Relaxed structures: P-3m1 SrMg2Bi2(10-11) on I-42d SiO2(101)

2 cells of SrMg2Bi2(10-11) on 4 of SiO2(101), with [1-210] along [010]; the film is strained by +1.9% and −2.0% in the plane and +0.1% along its normal. The learned potential PET-MAD placed the film on the substrate, for up to three pairs of terminations. DFT then relaxed up to 6 Å on each side of the interface, with the rest of the substrate held and the rest of the film rigid, and the same atoms of each slab alone.

The strained slab of P-3m1 SrMg2Bi2(10-11) alone (24 Bi, 24 Mg and 12 Sr atoms), relaxed in r2SCAN+rVV10:
60
Lattice="4.8856 0 0 0 17.5649 0 0 0 33.6" pbc="T T F"
Mg 0.314 5.44 6.929
Mg 2.757 14.222 6.93
Bi 2.757 6.901 7.195
Bi 0.314 15.683 7.194
Sr 2.757 0.47 7.666
Sr 0.315 9.253 7.666
Bi 0.314 2.776 7.788
Bi 2.757 11.558 7.788
Mg 2.757 4.197 8.69
Mg 0.314 12.979 8.69
Mg 2.759 7.251 10.16
Mg 0.317 16.034 10.159
Bi 0.316 8.721 10.973
Bi 2.76 17.504 10.973
Sr 0.317 2.325 11.248
Sr 2.76 11.107 11.248
Bi 2.76 4.67 11.578
Bi 0.317 13.453 11.578
Mg 0.316 6.139 12.353
Mg 2.759 14.922 12.353
Mg 2.762 0.368 13.89
Mg 0.319 9.15 13.89
Bi 0.318 1.837 14.665
Bi 2.761 10.619 14.665
Sr 2.76 4.197 14.963
Sr 0.317 12.979 14.963
Bi 0.317 6.557 15.263
Bi 2.76 15.34 15.263
Mg 2.759 8.026 16.038
Mg 0.316 16.809 16.038
Mg 0.319 2.255 17.575
Mg 2.762 11.037 17.575
Bi 2.761 3.724 18.349
Bi 0.318 12.506 18.349
Sr 0.317 6.084 18.648
Sr 2.76 14.867 18.648
Bi 2.76 8.445 18.947
Bi 0.317 17.227 18.947
Mg 2.759 1.131 19.723
Mg 0.316 9.914 19.723
Mg 2.762 4.142 21.259
Mg 0.319 12.925 21.259
Bi 0.318 5.611 22.034
Bi 2.761 14.393 22.034
Sr 2.76 7.971 22.333
Sr 0.317 16.754 22.333
Bi 2.76 1.571 22.641
Bi 0.317 10.354 22.641
Mg 0.319 3.047 23.473
Mg 2.762 11.83 23.473
Mg 0.326 6.099 24.928
Mg 2.769 14.881 24.928
Bi 2.766 7.513 25.786
Bi 0.324 16.295 25.786
Sr 2.768 1.031 25.977
Sr 0.326 9.813 25.977
Bi 0.325 3.406 26.419
Bi 2.768 12.188 26.419
Mg 2.767 4.864 26.677
Mg 0.325 13.646 26.677

The interface (24 Bi, 24 Mg, 80 O, 40 Si and 12 Sr atoms), relaxed in r2SCAN+rVV10:
180
Lattice="4.8856 0 0 0 17.5649 0 0 0 56" pbc="T T F"
O 3.47 1.858 6.756
O 3.47 10.641 6.756
O 1.534 0.347 8.069
Si 2.911 1.29 8.051
O 1.534 9.13 8.069
Si 2.911 10.073 8.051
O 3.865 0.23 8.948
O 3.865 9.013 8.948
Si 0.498 8.667 9.14
Si 0.498 17.449 9.14
O 2.578 2.36 9.312
O 2.578 11.142 9.312
O 0.556 7.126 9.653
O 0.556 15.909 9.653
O 0.921 0.889 10.748
O 0.921 9.672 10.748
Si 2.224 2.092 10.819
O 3.499 5.453 10.829
Si 2.224 10.874 10.819
O 3.499 14.236 10.829
Si 4.723 6.504 10.982
Si 4.723 15.287 10.982
O 1.781 3.452 11.551
O 1.781 12.235 11.551
O 3.388 1.499 11.771
O 1.038 5.882 11.841
O 4.134 7.805 11.764
O 3.388 10.282 11.771
O 1.038 14.665 11.841
O 4.134 16.587 11.764
Si 2.342 4.955 11.87
Si 2.342 13.738 11.87
Si 4.638 0.527 11.955
Si 4.638 9.309 11.955
O 0.527 0.708 13.35
O 2.97 5.099 13.35
O 0.527 9.49 13.35
O 2.97 13.881 13.35
Si 0 0.629 14.873
O 1.221 3.969 14.942
Si 2.443 5.02 14.873
O 3.664 8.36 14.942
Si 0 9.411 14.873
O 1.221 12.751 14.942
Si 2.443 13.803 14.873
O 3.664 17.142 14.942
O 4.359 2.066 15.38
O 1.916 6.458 15.38
O 4.359 10.849 15.38
O 1.916 15.24 15.38
O 1.221 0.164 15.818
O 3.664 4.555 15.818
O 1.221 8.947 15.818
O 3.664 13.338 15.818
Si 0 3.504 15.888
Si 2.443 7.895 15.888
Si 0 12.286 15.888
Si 2.443 16.678 15.888
O 0.527 3.425 17.41
O 2.97 7.816 17.41
O 0.527 12.208 17.41
O 2.97 16.599 17.41
Si 0 3.347 18.933
Si 2.443 7.738 18.933
Si 0 12.129 18.933
Si 2.443 16.52 18.933
O 3.664 2.295 19.002
O 1.221 6.687 19.002
O 3.664 11.078 19.002
O 1.221 15.469 19.002
O 1.916 0.393 19.44
O 4.359 4.784 19.44
O 1.916 9.175 19.44
O 4.359 13.567 19.44
Si 2.443 1.831 19.948
O 1.221 2.882 19.878
Si 0 6.222 19.948
O 3.664 7.273 19.878
Si 2.443 10.613 19.948
O 1.221 11.664 19.878
Si 0 15.004 19.948
O 3.664 16.056 19.878
O 2.97 1.752 21.47
O 0.527 6.143 21.47
O 2.97 10.534 21.47
O 0.527 14.926 21.47
O 0.971 0.867 22.833
Si 2.354 1.697 22.956
Si 0.131 6.081 23.036
O 0.969 9.695 23.008
Si 2.332 10.558 22.957
Si 0.329 14.844 23.067
O 3.914 4.947 23.364
O 2.067 12.079 23.394
O 4.163 13.663 23.358
O 4.433 7.516 23.477
O 2.031 3.155 23.572
O 4.619 16.229 23.636
O 1.729 14.586 23.833
Si 4.857 0.222 23.926
O 3.415 0.938 23.9
O 1.472 5.75 23.856
O 3.404 9.893 23.948
Si 4.744 9.012 23.965
Si 2.544 4.582 24.146
Si 2.758 13.362 24.087
O 0.68 0.423 25.373
O 0.288 8.965 25.521
O 3.088 13.157 25.663
O 2.683 4.526 25.761
O 4.331 2.613 26.067
O 1.613 11.13 26.068
Si 0.484 1.481 26.581
Si 0.518 10.096 26.651
Si 2.739 12.049 26.823
Si 3.138 3.401 26.863
O 1.879 2.293 27.02
O 4.058 11.025 27.025
O 0.064 0.796 27.951
O 0.904 9.479 28.057
Mg 1.259 2.257 29.056
Mg 4.601 11.031 29.066
Sr 4.33 16.326 29.068
Bi 3.864 4.355 29.249
Sr 1.499 7.452 29.191
Bi 2.013 13.113 29.169
Bi 1.779 0.181 30.898
Bi 4.041 8.986 30.929
Mg 4.08 1.811 31.391
Mg 1.736 10.594 31.399
Mg 4.082 4.992 33.172
Mg 1.692 13.773 33.188
Bi 1.646 6.399 33.629
Bi 4.132 15.185 33.63
Sr 4.102 8.746 34.124
Sr 1.681 17.526 34.114
Bi 4.113 2.348 34.321
Bi 1.671 11.13 34.321
Mg 1.67 3.817 35.097
Mg 4.113 12.599 35.097
Mg 1.673 6.828 36.633
Mg 4.116 15.61 36.633
Bi 4.114 8.297 37.408
Bi 1.672 17.079 37.408
Sr 4.114 1.875 37.707
Sr 1.671 10.657 37.707
Bi 1.671 4.235 38.006
Bi 4.113 13.018 38.006
Mg 4.113 5.704 38.781
Mg 1.67 14.486 38.781
Mg 4.116 8.715 40.318
Mg 1.673 17.497 40.318
Bi 4.114 1.401 41.093
Bi 1.672 10.184 41.093
Sr 1.671 3.762 41.391
Sr 4.114 12.544 41.391
Bi 4.113 6.122 41.691
Bi 1.671 14.905 41.691
Mg 1.67 7.591 42.466
Mg 4.113 16.374 42.466
Mg 4.116 1.82 44.003
Mg 1.673 10.602 44.003
Bi 1.672 3.289 44.777
Bi 4.114 12.071 44.777
Sr 4.114 5.649 45.076
Sr 1.671 14.431 45.076
Bi 1.671 8.032 45.384
Bi 4.113 16.814 45.384
Mg 1.673 0.725 46.216
Mg 4.115 9.507 46.216
Mg 1.679 3.776 47.672
Mg 4.122 12.559 47.672
Bi 4.12 5.19 48.529
Bi 1.677 13.973 48.529
Sr 1.679 7.491 48.72
Sr 4.122 16.274 48.72
Bi 1.679 1.083 49.163
Bi 4.122 9.866 49.163
Mg 4.121 2.542 49.42
Mg 1.678 11.324 49.42
